Relaxed structures from a DFT study of Br on Se's site in free-standing monolayer 1T-HfSe2

They can include metastable forms and reference structures, such as a clean host or a free molecule. Learned potentials proposed many of the starting structures, and made any amorphous part.

A slab (BrHf36Se71, net moment 1 μB), relaxed in rev-vdW-DF2:
108
Lattice="22.4991 0 0 -11.2495 19.4848 0 0 0 19" pbc="T T F"
Se 1.861 1.091 7.912
Se 5.637 1.093 7.917
Se 9.379 1.091 7.932
Se 13.121 1.091 7.932
Se 16.864 1.092 7.916
Se 20.64 1.09 7.911
Se 0.001 4.311 7.911
Se 7.513 4.342 7.942
Se 11.25 4.341 7.938
Se 14.987 4.342 7.942
Se 3.811 4.365 7.875
Se 18.689 4.365 7.874
Se -1.89 7.582 7.915
Se 1.891 7.581 7.915
Se 5.642 7.583 7.942
Se 16.858 7.583 7.942
Se -3.76 10.824 7.933
Se 0.001 10.826 7.91
Se 3.761 10.824 7.932
Se 7.51 10.82 7.94
Se 14.99 10.82 7.941
Se -5.631 14.064 7.934
Se -1.876 14.071 7.923
Se 1.877 14.071 7.923
Se 5.632 14.064 7.934
Se 9.379 14.055 7.945
Se 13.121 14.056 7.946
Se 11.25 17.249 7.877
Se -7.503 17.304 7.919
Se -3.748 17.318 7.911
Se 0.001 17.32 7.923
Se 3.75 17.318 7.91
Se 7.504 17.304 7.918
Se 9.38 7.581 7.96
Se 13.12 7.581 7.961
Se 11.25 10.82 7.963
Hf 2.005 3.323 9.372
Hf 20.494 3.322 9.369
Hf 11.251 19.336 9.37
Hf 5.68 3.241 9.52
Hf 9.391 3.249 9.517
Hf 13.109 3.248 9.517
Hf 16.819 3.241 9.518
Hf -3.774 6.545 9.519
Hf 0 6.5 9.463
Hf 3.774 6.545 9.519
Hf 7.511 6.501 9.536
Hf 11.25 6.501 9.541
Hf 14.988 6.501 9.537
Hf 1.87 9.75 9.489
Hf 9.38 9.739 9.542
Hf 13.12 9.74 9.543
Hf -5.633 9.756 9.519
Hf -1.868 9.751 9.489
Hf 5.635 9.756 9.519
Hf -7.492 12.976 9.521
Hf -3.744 12.992 9.5
Hf 0.001 12.992 9.498
Hf 3.745 12.992 9.5
Hf 7.493 12.977 9.52
Hf 11.25 12.976 9.54
Hf -9.343 16.192 9.523
Hf -5.614 16.237 9.492
Hf -1.871 16.234 9.499
Hf 1.872 16.235 9.499
Hf 5.614 16.237 9.491
Hf 9.342 16.193 9.522
Hf -7.492 19.481 9.466
Hf -3.742 19.474 9.49
Hf 0.002 19.479 9.498
Hf 3.746 19.474 9.49
Hf 7.496 19.481 9.465
Br 0.001 2.164 11.047
Se 3.726 2.177 11.035
Se 18.775 2.176 11.033
Se -1.872 5.384 11.033
Se 1.873 5.385 11.034
Se -9.397 18.419 11.036
Se 9.398 18.419 11.035
Se 7.501 2.152 11.097
Se 11.25 2.153 11.091
Se 15 2.152 11.096
Se 5.623 5.411 11.086
Se 9.375 5.404 11.105
Se 13.125 5.404 11.106
Se 16.877 5.41 11.085
Se 0.001 8.643 11.058
Se -3.738 8.665 11.097
Se 3.739 8.665 11.096
Se 7.493 8.663 11.106
Se 11.25 8.659 11.126
Se 15.007 8.663 11.107
Se -5.614 11.912 11.094
Se -1.871 11.904 11.073
Se 1.872 11.904 11.072
Se 5.615 11.912 11.093
Se 9.368 11.911 11.109
Se 13.131 11.911 11.109
Se -7.488 15.161 11.1
Se -3.749 15.158 11.074
Se 0.001 15.154 11.081
Se 3.751 15.158 11.073
Se 7.489 15.161 11.099
Se 11.25 15.158 11.089
Se -5.637 18.409 11.061
Se -1.877 18.401 11.073
Se 1.879 18.4 11.072
Se 5.639 18.41 11.06
